Relaxed structures: C2/c Nb2O5(100) on Pnna BiTaO4(010)

1 cell of Nb2O5(100) on 1 of BiTaO4(010), with [010] along [001]; the film is strained by +1.9% and +1.6% in the plane and −1.3% along its normal. The learned potential PET-MAD placed the film on the substrate, for up to three pairs of terminations. DFT then relaxed up to 6 Å on each side of the interface, with the rest of the substrate held and the rest of the film rigid, and the same atoms of each slab alone.

The interface (8 Bi, 12 Nb, 62 O and 8 Ta atoms), relaxed in r2SCAN+rVV10:
90
Lattice="4.963 0 0 0 5.6338 0 0 0 56" pbc="T T F"
Bi 3.577 4.12 7.6
O 4.352 2.3 8.184
O 0.301 4.998 8.326
O 2.445 0.697 9.432
O 2.577 3.676 9.408
Ta 3.711 1.939 9.985
Ta 1.134 4.866 10.069
O 4.94 0.692 10.748
O 0.056 3.455 10.7
O 2.872 2.343 11.752
O 2.021 5.131 11.852
Bi 1.36 1.409 12.949
Bi 3.603 4.225 12.949
O 2.92 0.492 14.092
O 2.043 3.309 14.092
O 0.035 2.023 15.243
O 4.928 4.84 15.243
Ta 3.722 0.765 15.888
Ta 1.241 3.582 15.888
O 2.446 2.023 16.533
O 2.517 4.84 16.533
O 4.525 0.492 17.683
O 0.438 3.309 17.683
Bi 1.121 1.409 18.827
Bi 3.842 4.225 18.827
O 4.525 2.325 19.97
O 0.438 5.142 19.97
O 2.446 0.793 21.121
O 2.517 3.61 21.121
Ta 3.722 2.052 21.766
Ta 1.241 4.869 21.766
O 0.035 0.793 22.411
O 4.928 3.61 22.411
O 2.92 2.325 23.561
O 2.043 5.142 23.561
Bi 1.36 1.409 24.705
Bi 3.603 4.225 24.705
O 3.052 0.566 25.768
O 1.931 3.378 25.814
O 4.646 4.496 27.109
O 0.316 1.688 27.22
Ta 3.771 0.605 27.64
Ta 1.228 3.49 27.698
O 2.698 2.147 28.064
O 2.171 5.065 28.06
O 4.146 0.421 29.566
O 0.819 3.252 29.63
Bi 1.363 0.977 29.724
O 2.762 2.124 31.228
O 2.273 5.032 31.228
Nb 1.266 3.515 31.715
Nb 3.747 0.637 31.875
O 0.363 1.638 31.865
O 4.715 4.51 32.017
O 3.141 0.652 33.648
O 1.884 3.404 33.552
O 0.351 1.525 34.967
O 4.753 4.346 34.973
Nb 1.342 2.982 35.314
Nb 3.783 0.162 35.388
O 2.897 2.096 36.128
O 2.211 4.904 36.125
O 4.704 0.372 37.223
O 0.416 3.191 37.225
Nb 3.828 2.31 38.01
Nb 1.289 5.127 38.012
O 2.305 0.912 38.401
O 2.815 3.732 38.399
O 4.513 1.805 39.727
O 0.605 4.619 39.728
O 2.306 2.687 41.054
O 2.814 5.504 41.053
Nb 3.83 1.289 41.44
Nb 1.288 4.106 41.441
O 0.417 0.404 42.23
O 4.701 3.225 42.228
O 2.897 1.506 43.313
O 2.222 4.321 43.312
Nb 1.333 0.628 44.09
Nb 3.786 3.446 44.089
O 0.348 2.067 44.49
O 4.769 4.884 44.494
O 1.972 0.162 45.834
O 3.143 2.98 45.831
Nb 1.428 0.086 47.635
Nb 3.678 2.903 47.634
O 0.033 1.58 47.683
O 0.104 4.399 47.677
O 2.46 1.695 48.374
O 2.64 4.512 48.38

The strained slab of C2/c Nb2O5(100) alone (12 Nb and 30 O atoms), relaxed in r2SCAN+rVV10:
42
Lattice="4.963 0 0 0 5.6338 0 0 0 30.72" pbc="T T F"
O 2.464 1.923 6.712
O 2.653 4.74 6.711
Nb 3.683 0.731 7.449
O 0.039 2.049 7.444
Nb 1.435 3.548 7.449
O 0.115 4.865 7.445
O 3.131 0.646 9.256
O 1.99 3.463 9.256
O 0.345 1.564 10.598
O 4.776 4.38 10.598
Nb 3.782 0.19 10.989
Nb 1.339 3.008 10.989
O 2.898 2.115 11.77
O 2.224 4.932 11.77
O 4.706 0.398 12.861
O 0.418 3.217 12.863
Nb 3.831 2.335 13.648
Nb 1.292 5.152 13.649
O 2.308 0.938 14.039
O 2.818 3.757 14.037
O 4.516 1.83 15.364
O 0.608 4.645 15.365
O 2.308 2.712 16.692
O 2.817 5.529 16.69
Nb 3.832 1.315 17.077
Nb 1.29 4.131 17.079
O 0.419 0.43 17.867
O 4.703 3.25 17.865
O 2.224 4.346 18.949
O 2.9 1.532 18.951
Nb 1.336 0.653 19.728
Nb 3.788 3.471 19.727
O 0.351 2.092 20.128
O 4.772 4.909 20.131
O 1.974 0.188 21.472
O 3.145 3.006 21.469
Nb 1.43 0.111 23.273
O 0.035 1.605 23.32
Nb 3.68 2.928 23.272
O 0.107 4.425 23.315
O 2.462 1.721 24.011
O 2.642 4.537 24.018
